Relaxed structures: P21 HfZrO4(102) [ferroelectric hafnia (210)] on P2/c YTaO4(001)

1 cell of HfZrO4(102) on 2 of YTaO4(001), with [010] along [100]; the film is strained by +0.9% and −4.4% in the plane and +1.6% along its normal. The learned potential PET-MAD placed the film on the substrate, for up to three pairs of terminations. DFT then relaxed up to 6 Å on each side of the interface, with the rest of the substrate held and the rest of the film rigid, and the same atoms of each slab alone.

The interface (16 Hf, 120 O, 14 Ta, 14 Y and 16 Zr atoms), relaxed in r2SCAN+rVV10:
180
Lattice="5.1082 0 0 0 10.8633 0 0 0 50.4" pbc="T T F"
O 0.202 2.719 6.514
O 0.202 8.15 6.514
O 3.307 0.319 6.685
O 3.307 5.75 6.685
Ta 4.409 1.507 7.562
Y 1.83 4.14 7.604
Ta 4.409 6.939 7.562
Y 1.83 9.572 7.604
O 0.621 0.375 8.313
O 0.621 5.806 8.313
O 3.093 2.471 8.654
O 3.093 7.902 8.654
O 0.446 2.992 9.124
O 0.446 8.424 9.124
O 3.041 5.033 9.379
O 3.041 10.465 9.379
Y 1.645 1.291 10.204
Ta 4.214 3.819 10.216
Y 1.645 6.723 10.204
Ta 4.214 9.251 10.216
O 0.248 5.043 11.022
O 0.248 10.475 11.022
O 2.868 3.033 11.43
O 2.868 8.465 11.43
O 0.135 2.419 11.641
O 0.135 7.851 11.641
O 2.726 0.444 12.057
O 2.726 5.876 12.057
Ta 3.907 1.658 12.85
Y 1.353 4.16 12.85
Ta 3.907 7.089 12.85
Y 1.353 9.592 12.85
O 5.089 0.444 13.642
O 5.089 5.876 13.642
O 2.576 2.379 14.125
O 2.576 7.81 14.125
O 4.938 3.053 14.204
O 4.938 8.485 14.204
O 2.425 4.988 14.686
O 2.425 10.419 14.686
Y 1.053 1.271 15.479
Ta 3.607 3.774 15.479
Y 1.053 6.703 15.479
Ta 3.607 9.206 15.479
O 4.788 4.988 16.271
O 4.788 10.419 16.271
O 4.637 2.379 16.833
O 2.275 3.053 16.754
O 4.637 7.81 16.833
O 2.275 8.485 16.754
O 2.124 0.444 17.315
O 2.124 5.876 17.315
Ta 3.306 1.658 18.108
Y 0.752 4.16 18.108
Ta 3.306 7.089 18.108
Y 0.752 9.592 18.108
O 4.488 0.444 18.901
O 4.488 5.876 18.901
O 1.98 7.833 19.329
O 1.967 2.388 19.357
O 4.342 3.064 19.535
O 4.347 8.488 19.463
O 1.794 4.982 19.932
O 1.886 10.459 19.963
Ta 2.971 3.778 20.746
Y 0.443 6.715 20.678
Ta 3.081 9.263 20.748
Y 0.517 1.245 20.826
O 3.926 5.169 21.628
O 4.332 10.389 21.556
O 1.74 8.347 21.848
O 1.708 2.941 21.95
O 4.194 7.876 22.125
O 4.107 2.522 22.201
O 1.304 5.75 22.567
O 1.794 0.282 22.731
Ta 2.809 6.799 23
Ta 2.866 1.65 23.472
Y 0.107 4.097 23.511
Y 0.369 9.428 23.48
O 4.285 0.508 24.042
O 3.757 5.732 24.177
O 1.342 2.415 24.405
O 2.208 7.838 24.393
O 3.846 2.859 25.054
O 4.777 8.291 25.326
Hf 0.166 1.389 25.844
Zr 3.367 6.893 26.035
O 1.454 10.641 26.118
O 4.556 5.2 26.444
O 4.078 10.671 26.41
O 1.985 5.343 26.531
O 1.786 2.136 26.95
Hf 3.119 3.732 26.967
Zr 0.281 9.204 27.068
O 2.104 8.069 27.167
O 4.374 1.929 27.675
Zr 2.749 0.448 27.773
O 4.508 7.414 27.899
Hf 0.543 5.654 28.127
O 4.251 4.162 28.638
O 1.728 4.006 28.741
O 1.538 9.825 28.822
O 4.149 9.882 28.783
O 2.239 6.38 29.162
Hf 2.876 8.254 29.184
O 2.178 1.487 29.522
Zr 0.381 2.583 29.48
O 4.875 5.858 30.213
Zr 2.958 4.791 30.297
O 4.723 0.981 30.55
Hf 0.344 9.987 30.566
O 4.17 8.358 30.866
O 1.641 8.287 31.006
O 4.193 3.312 31.102
O 1.615 3.237 31.233
Hf 2.92 1.621 31.547
O 2.197 10.626 31.49
Zr 0.345 6.855 31.838
O 2.258 5.824 31.864
Zr 2.901 9.021 32.634
O 4.814 10.05 32.607
Hf 0.368 3.393 32.925
O 4.749 5.248 32.98
O 4.171 1.774 33.24
O 1.641 1.697 33.37
O 4.193 7.586 33.467
O 1.615 7.51 33.598
O 2.197 4.036 33.855
Hf 2.92 5.894 33.912
Zr 0.345 0.265 34.203
O 2.258 10.098 34.229
Zr 2.901 2.431 34.999
O 4.814 3.46 34.972
Hf 0.368 7.666 35.29
O 4.749 9.521 35.345
O 4.171 6.047 35.605
O 1.641 5.97 35.735
O 4.193 0.996 35.832
O 1.615 0.92 35.963
O 2.197 8.309 36.219
Hf 2.92 10.167 36.277
O 2.258 3.507 36.593
Zr 0.345 4.538 36.568
O 4.814 7.733 37.337
Zr 2.901 6.704 37.364
Hf 0.368 1.076 37.654
O 4.749 2.931 37.71
O 4.171 10.32 37.969
O 1.641 10.243 38.1
O 4.193 5.269 38.197
O 1.615 5.193 38.328
O 2.145 1.725 38.644
Hf 2.911 3.56 38.649
Zr 0.423 8.754 38.922
O 2.299 7.704 38.99
Zr 2.952 0.07 39.674
O 4.698 1.221 39.712
Hf 0.304 5.311 39.984
O 4.761 7.176 40.022
O 4.094 3.776 40.356
O 1.579 3.696 40.523
O 4.298 9.542 40.46
O 1.75 9.397 40.643
Hf 3.148 7.899 41.139
O 1.862 6.16 41.26
O 1.924 0.908 41.36
Zr 0.213 2.283 41.405
O 4.474 5.616 42.033
Zr 2.766 4.367 42.251
Hf 0.664 9.822 42.342
O 4.466 0.525 42.405
O 4.529 8.289 42.744
O 1.98 8.214 42.834
O 4.029 2.93 42.875
O 1.506 2.815 43
Zr 0.778 6.662 43.02
Hf 2.741 1.257 43.155
O 2.017 5.386 43.824
O 1.647 10.686 43.873

The strained slab of P21 HfZrO4(102) [ferroelectric hafnia (210)] alone (16 Hf, 64 O and 16 Zr atoms), relaxed in r2SCAN+rVV10:
96
Lattice="5.1082 0 0 0 10.8633 0 0 0 32" pbc="T T F"
O 4.217 2.883 6.727
O 4.584 8.191 6.788
Hf 0.208 1.447 7.426
Zr 3.351 6.898 7.572
O 4.075 10.763 7.596
O 1.495 10.637 7.721
O 4.566 5.352 7.764
O 2.002 5.274 7.873
O 1.927 2.185 8.198
Hf 3.248 3.739 8.262
Zr 0.227 9.204 8.345
O 1.937 7.951 8.563
Zr 2.785 0.427 9.187
O 4.5 1.807 9.227
O 4.431 7.407 9.343
Hf 0.613 5.675 9.461
O 4.313 4.18 9.969
O 1.751 4.024 10.149
O 4.141 9.881 10.063
O 1.549 9.796 10.238
O 2.232 6.393 10.573
Hf 2.871 8.264 10.608
O 2.164 1.485 10.892
Zr 0.41 2.631 10.922
O 4.875 5.864 11.62
Zr 2.988 4.81 11.675
Hf 0.376 10.011 11.945
O 4.715 0.976 11.96
O 4.185 8.4 12.241
O 1.658 8.291 12.407
O 4.21 3.316 12.503
O 1.632 3.241 12.634
Hf 2.936 1.624 12.949
O 2.213 10.63 12.891
Zr 0.361 6.859 13.239
O 2.274 5.828 13.265
Zr 2.918 9.025 14.036
O 4.83 10.054 14.009
Hf 0.384 3.397 14.326
O 4.765 5.252 14.382
O 4.188 1.778 14.641
O 1.658 1.701 14.772
O 4.21 7.59 14.868
O 1.632 7.514 14.999
O 2.213 4.04 15.256
Hf 2.936 5.898 15.313
Zr 0.361 0.269 15.604
O 2.274 10.101 15.63
Zr 2.918 2.435 16.401
O 4.83 3.464 16.373
Hf 0.384 7.67 16.691
O 4.765 9.525 16.746
O 4.188 6.051 17.006
O 1.658 5.974 17.137
O 4.21 1 17.233
O 1.632 0.924 17.364
O 2.213 8.313 17.621
Hf 2.936 10.171 17.678
O 2.274 3.511 17.995
Zr 0.361 4.542 17.969
O 4.83 7.737 18.738
Zr 2.918 6.708 18.765
Hf 0.384 1.08 19.056
O 4.765 2.935 19.111
O 4.188 10.324 19.371
O 1.658 10.247 19.501
O 4.21 5.273 19.598
O 1.632 5.197 19.729
O 2.161 1.729 20.045
Hf 2.927 3.564 20.05
Zr 0.439 8.758 20.324
O 2.315 7.708 20.391
Zr 2.968 0.074 21.076
O 4.714 1.225 21.113
Hf 0.32 5.315 21.385
O 4.777 7.18 21.424
O 4.11 3.779 21.758
O 1.596 3.7 21.925
O 4.314 9.546 21.861
O 1.766 9.401 22.044
Hf 3.165 7.903 22.54
O 1.878 6.163 22.661
O 1.941 0.912 22.761
Zr 0.229 2.287 22.806
O 4.49 5.62 23.434
Zr 2.782 4.371 23.652
Hf 0.68 9.826 23.743
O 4.483 0.529 23.806
O 4.545 8.293 24.145
O 1.996 8.218 24.235
O 4.045 2.934 24.276
O 1.522 2.819 24.401
Zr 0.794 6.666 24.421
Hf 2.758 1.26 24.556
O 2.033 5.39 25.225
O 1.663 10.69 25.274
